Relaxed crystal structures

HfGe2 (Pmmn), relaxed in r2SCAN:
{"group": "Pmmn", "origin": 2, "cell": {"a": 3.849, "b": 3.796, "c": 14.847}, "sites": [["Hf", "2a", 0.25, 0.25, 0.0755], ["Hf", "2b", 0.25, 0.75, 0.2789], ["Ge", "2a", 0.25, 0.25, 0.8946], ["Ge", "2b", 0.25, 0.75, 0.7722], ["Ge", "2a", 0.25, 0.25, 0.4163], ["Ge", "2a", 0.25, 0.25, 0.5831]]}

HfSi2 (Cmcm), relaxed in r2SCAN:
{"group": "Cmcm", "cell": {"a": 3.616, "b": 45.982, "c": 3.683}, "sites": [["Hf", "4c", 0, 0.2276, 0.25], ["Hf", "4c", 0, 0.6628, 0.25], ["Hf", "4c", 0, 0.9288, 0.25], ["Si", "4c", 0, 0.0162, 0.25], ["Si", "4c", 0, 0.5489, 0.25], ["Si", "4c", 0, 0.1162, 0.25], ["Si", "4c", 0, 0.3833, 0.25], ["Si", "4c", 0, 0.8205, 0.25], ["Si", "4c", 0, 0.2867, 0.25]]}

HfGe2 (Immm), relaxed in r2SCAN:
{"group": "Immm", "cell": {"a": 3.829, "b": 3.807, "c": 29.733}, "sites": [["Hf", "4i", 0, 0, 0.1114], ["Hf", "4j", 0.5, 0, 0.2876], ["Ge", "4i", 0, 0, 0.3641], ["Ge", "4j", 0.5, 0, 0.1972], ["Ge", "4j", 0.5, 0, 0.0417], ["Ge", "4j", 0.5, 0, 0.4579]]}

HfGe2 (P-4m2), relaxed in r2SCAN:
{"group": "P-4m2", "cell": {"a": 3.819, "c": 14.858}, "sites": [["Hf", "2g", 0, 0.5, 0.0746], ["Hf", "2e", 0, 0, 0.2777], ["Ge", "2g", 0, 0.5, 0.8934], ["Ge", "2f", 0.5, 0.5, 0.2282], ["Ge", "2g", 0, 0.5, 0.416], ["Ge", "2g", 0, 0.5, 0.5833]]}

HfGe2 (Amm2), relaxed in r2SCAN:
{"group": "Amm2", "cell": {"a": 3.816, "b": 3.784, "c": 44.773}, "sites": [["Hf", "2a", 0, 0, 0.0745], ["Hf", "2a", 0, 0, 0.642], ["Hf", "2b", 0.5, 0, 0.1916], ["Hf", "2b", 0.5, 0, 0.7589], ["Hf", "2a", 0, 0, 0.3552], ["Hf", "2a", 0, 0, 0.9263], ["Ge", "2b", 0.5, 0, 0.0282], ["Ge", "2a", 0, 0, 0.5284], ["Ge", "2b", 0.5, 0, 0.591], ["Ge", "2b", 0.5, 0, 0.1314], ["Ge", "2a", 0, 0, 0.7024], ["Ge", "2a", 0, 0, 0.2428], ["Ge", "2b", 0.5, 0, 0.3068], ["Ge", "2a", 0, 0, 0.807], ["Ge", "2b", 0.5, 0, 0.8701], ["Ge", "2b", 0.5, 0, 0.4101], ["Ge", "2a", 0, 0, 0.4727], ["Ge", "2b", 0.5, 0, 0.9727]]}

HfGe2 (P4/nmm), relaxed in r2SCAN:
{"group": "P4/nmm", "origin": 2, "cell": {"a": 3.606, "c": 8.588}, "sites": [["Hf", "2c", 0.25, 0.25, 0.2541], ["Ge", "2a", 0.75, 0.25, 0], ["Ge", "2c", 0.25, 0.25, 0.5842]]}

HfGe2 (C2/m), relaxed in r2SCAN:
{"group": "C2/m", "cell": {"a": 5.207, "b": 5.367, "c": 8.041, "beta": 98.19}, "sites": [["Hf", "4i", 0.3098, 0, 0.2765], ["Ge", "4g", 0, 0.2482, 0], ["Ge", "4i", 0.8269, 0, 0.375]]}

HfPt2 (Fm-3m), relaxed in r2SCAN:
{"group": "Fm-3m", "cell": {"a": 6.207}, "sites": [["Hf", "4a", 0, 0, 0], ["Pt", "8c", 0.25, 0.25, 0.25]]}
